Tetragonal Ti4Ta3NbTe4 from first principles

Ti4Ta3NbTe4 was built from TiNbSe (P4/nmm; itself a constructed crystal) by replacing Se by Te, then replacing 75% of the Nb by Ta in an ordered pattern.

The geometry is from r2SCAN+D3(BJ) (VASP, 450 eV cutoff) under symmetry constraints. Values from rev-vdW-DF2 (VASP) follow a separate relaxation.

Computing times, on virtual CPUs of a shared Intel Xeon server
Method | k-points | One run
r2SCAN+D3(BJ) (VASP) | 7×7×7 | 4.6 min on 6 CPUs
rev-vdW-DF2 (VASP) | 7×7×7 | 3.7 min on 12 CPUs
TM (VASP) | 7×7×7 | 8.8 min on 4 CPUs
One run is the wall time to compute the 12-atom cell from scratch, at fixed geometry with those k-points, plus any analysis of its bands, orbitals and charges, which differs between methods.

The density of states is a broadened average over interpolated bands, and can be 20% or more from the value at the Fermi level itself.

The crystal is tetragonal (I4mm). Its primitive cell in fractional coordinates:
a, b, c = 4.887, 4.887, 11.064 Å; α, β, γ = 102.76°, 102.76°, 90°
Ti 0.8603 0.8603 0.2206
Ti 0.3603 0.3603 0.2206
Ti 0.6386 0.1386 0.7771
Ti 0.14 0.64 0.7799
Te 0.0744 0.0744 0.6487
Te 0.5744 0.5744 0.6487
Te 0.4253 0.9253 0.3506
Te 0.9263 0.4263 0.3526
Ta 0.2143 0.2143 0.9286
Ta 0.7143 0.7143 0.9286
Ta 0.2854 0.7854 0.0709
Nb 0.7865 0.2865 0.073

Property | Method and value
Formation energy (eV/atom) | r2SCAN+D3(BJ) gives −0.511, rev-vdW-DF2 gives −0.444
Volume per atom (Å³) | r2SCAN+D3(BJ) gives 20.92, rev-vdW-DF2 gives 21.02
Density of states within 0.4 eV of E_F (states/eV per atom) | r2SCAN+D3(BJ) gives 0.65, rev-vdW-DF2 gives 0.74

It has no band gap in r2SCAN+D3(BJ), and the states at the Fermi level are mainly Ti d and Ta d.